Relaxed crystal structures

InN (F-43m), relaxed in r2SCANh:
{"group": "F-43m", "cell": {"a": 4.983}, "sites": [["In", "4a", 0, 0, 0], ["N", "4c", 0.25, 0.25, 0.25]]}

PbIn26N27 (F-43m), relaxed in r2SCANh:
{"group": "F-43m", "cell": {"a": 14.986}, "sites": [["Pb", "4a", 0, 0, 0], ["In", "16e", 0.3333, 0.3333, 0.3333], ["In", "16e", 0.6665, 0.6665, 0.6665], ["In", "24f", 0.3336, 0, 0], ["In", "48h", 0.1679, 0.1679, 0.0009], ["N", "4c", 0.25, 0.25, 0.25], ["N", "16e", 0.5833, 0.5833, 0.5833], ["N", "16e", 0.9152, 0.9152, 0.9152], ["N", "24g", 0.5837, 0.25, 0.25], ["N", "48h", 0.0833, 0.0833, 0.25]]}

In26IrN27 (F-43m), relaxed in r2SCANh:
{"group": "F-43m", "cell": {"a": 14.945}, "sites": [["In", "16e", 0.3333, 0.3333, 0.3333], ["In", "16e", 0.6664, 0.6664, 0.6664], ["In", "24f", 0.3337, 0, 0], ["In", "48h", 0.1667, 0.1667, 0.001], ["Ir", "4a", 0, 0, 0], ["N", "4c", 0.25, 0.25, 0.25], ["N", "16e", 0.5833, 0.5833, 0.5833], ["N", "16e", 0.9242, 0.9242, 0.9242], ["N", "24g", 0.5834, 0.25, 0.25], ["N", "48h", 0.0832, 0.0832, 0.2498]]}

In26BN27 (F-43m), relaxed in r2SCANh:
{"group": "F-43m", "cell": {"a": 14.796}, "sites": [["In", "16e", 0.3334, 0.3334, 0.3334], ["In", "16e", 0.6666, 0.6666, 0.6666], ["In", "24f", 0.3335, 0, 0], ["In", "48h", 0.1618, 0.1618, 0.0001], ["B", "4a", 0, 0, 0], ["N", "4c", 0.25, 0.25, 0.25], ["N", "16e", 0.5833, 0.5833, 0.5833], ["N", "16e", 0.934, 0.934, 0.934], ["N", "24g", 0.5812, 0.25, 0.25], ["N", "48h", 0.0831, 0.0831, 0.2498]]}

In26AsN27 (F-43m), relaxed in r2SCANh:
{"group": "F-43m", "cell": {"a": 14.921}, "sites": [["In", "16e", 0.3333, 0.3333, 0.3333], ["In", "16e", 0.6664, 0.6664, 0.6664], ["In", "24f", 0.3339, 0, 0], ["In", "48h", 0.1661, 0.1661, 0.0015], ["As", "4a", 0, 0, 0], ["N", "4c", 0.25, 0.25, 0.25], ["N", "16e", 0.5833, 0.5833, 0.5833], ["N", "16e", 0.9282, 0.9282, 0.9282], ["N", "24g", 0.5828, 0.25, 0.25], ["N", "48h", 0.0831, 0.0831, 0.2498]]}

In26RuN27 (F-43m), relaxed in HSE06:
{"group": "F-43m", "cell": {"a": 14.931}, "sites": [["In", "16e", 0.3333, 0.3333, 0.3333], ["In", "16e", 0.6664, 0.6664, 0.6664], ["In", "24f", 0.3336, 0, 0], ["In", "48h", 0.1662, 0.1662, 0.001], ["Ru", "4a", 0, 0, 0], ["N", "4c", 0.25, 0.25, 0.25], ["N", "16e", 0.5833, 0.5833, 0.5833], ["N", "16e", 0.9239, 0.9239, 0.9239], ["N", "24g", 0.5831, 0.25, 0.25], ["N", "48h", 0.0832, 0.0832, 0.25]]}

PdIn26N27 (F-43m), relaxed in HSE06:
{"group": "F-43m", "cell": {"a": 14.937}, "sites": [["Pd", "4a", 0, 0, 0], ["In", "16e", 0.3333, 0.3333, 0.3333], ["In", "16e", 0.6667, 0.6667, 0.6667], ["In", "24f", 0.3334, 0, 0], ["In", "48h", 0.1662, 0.1662, 0.0005], ["N", "4c", 0.25, 0.25, 0.25], ["N", "16e", 0.5833, 0.5833, 0.5833], ["N", "16e", 0.9174, 0.9174, 0.9174], ["N", "24g", 0.5831, 0.25, 0.25], ["N", "48h", 0.0834, 0.0834, 0.2501]]}

In26SbN27 (F-43m), relaxed in r2SCANh:
{"group": "F-43m", "cell": {"a": 14.974}, "sites": [["In", "16e", 0.3333, 0.3333, 0.3333], ["In", "16e", 0.6663, 0.6663, 0.6663], ["In", "24f", 0.3339, 0, 0], ["In", "48h", 0.1676, 0.1676, 0.0015], ["Sb", "4a", 0, 0, 0], ["N", "4c", 0.25, 0.25, 0.25], ["N", "16e", 0.5833, 0.5833, 0.5833], ["N", "16e", 0.9209, 0.9209, 0.9209], ["N", "24g", 0.5834, 0.25, 0.25], ["N", "48h", 0.0831, 0.0831, 0.2501]]}

In26CN27 (F-43m), relaxed in r2SCANh:
{"group": "F-43m", "cell": {"a": 14.799}, "sites": [["In", "16e", 0.3334, 0.3334, 0.3334], ["In", "16e", 0.6666, 0.6666, 0.6666], ["In", "24f", 0.3338, 0, 0], ["In", "48h", 0.1618, 0.1618, 0.0006], ["C", "4a", 0, 0, 0], ["N", "4c", 0.25, 0.25, 0.25], ["N", "16e", 0.5833, 0.5833, 0.5833], ["N", "16e", 0.9386, 0.9386, 0.9386], ["N", "24g", 0.5812, 0.25, 0.25], ["N", "48h", 0.083, 0.083, 0.2497]]}

BiIn26N27 (F-43m), relaxed in r2SCANh:
{"group": "F-43m", "cell": {"a": 15}, "sites": [["Bi", "4a", 0, 0, 0], ["In", "16e", 0.3333, 0.3333, 0.3333], ["In", "16e", 0.6668, 0.6668, 0.6668], ["In", "24f", 0.3334, 0, 0], ["In", "48h", 0.1681, 0.1681, 0.0004], ["N", "4c", 0.25, 0.25, 0.25], ["N", "16e", 0.5834, 0.5834, 0.5834], ["N", "16e", 0.9126, 0.9126, 0.9126], ["N", "24g", 0.5837, 0.25, 0.25], ["N", "48h", 0.0833, 0.0833, 0.2501]]}

In26RhN27 (F-43m), relaxed in r2SCANh:
{"group": "F-43m", "cell": {"a": 14.931}, "sites": [["In", "16e", 0.3333, 0.3333, 0.3333], ["In", "16e", 0.6664, 0.6664, 0.6664], ["In", "24f", 0.3335, 0, 0], ["In", "48h", 0.1663, 0.1663, 0.0007], ["Rh", "4a", 0, 0, 0], ["N", "4c", 0.25, 0.25, 0.25], ["N", "16e", 0.5833, 0.5833, 0.5833], ["N", "16e", 0.9232, 0.9232, 0.9232], ["N", "24g", 0.5832, 0.25, 0.25], ["N", "48h", 0.0832, 0.0832, 0.2498]]}
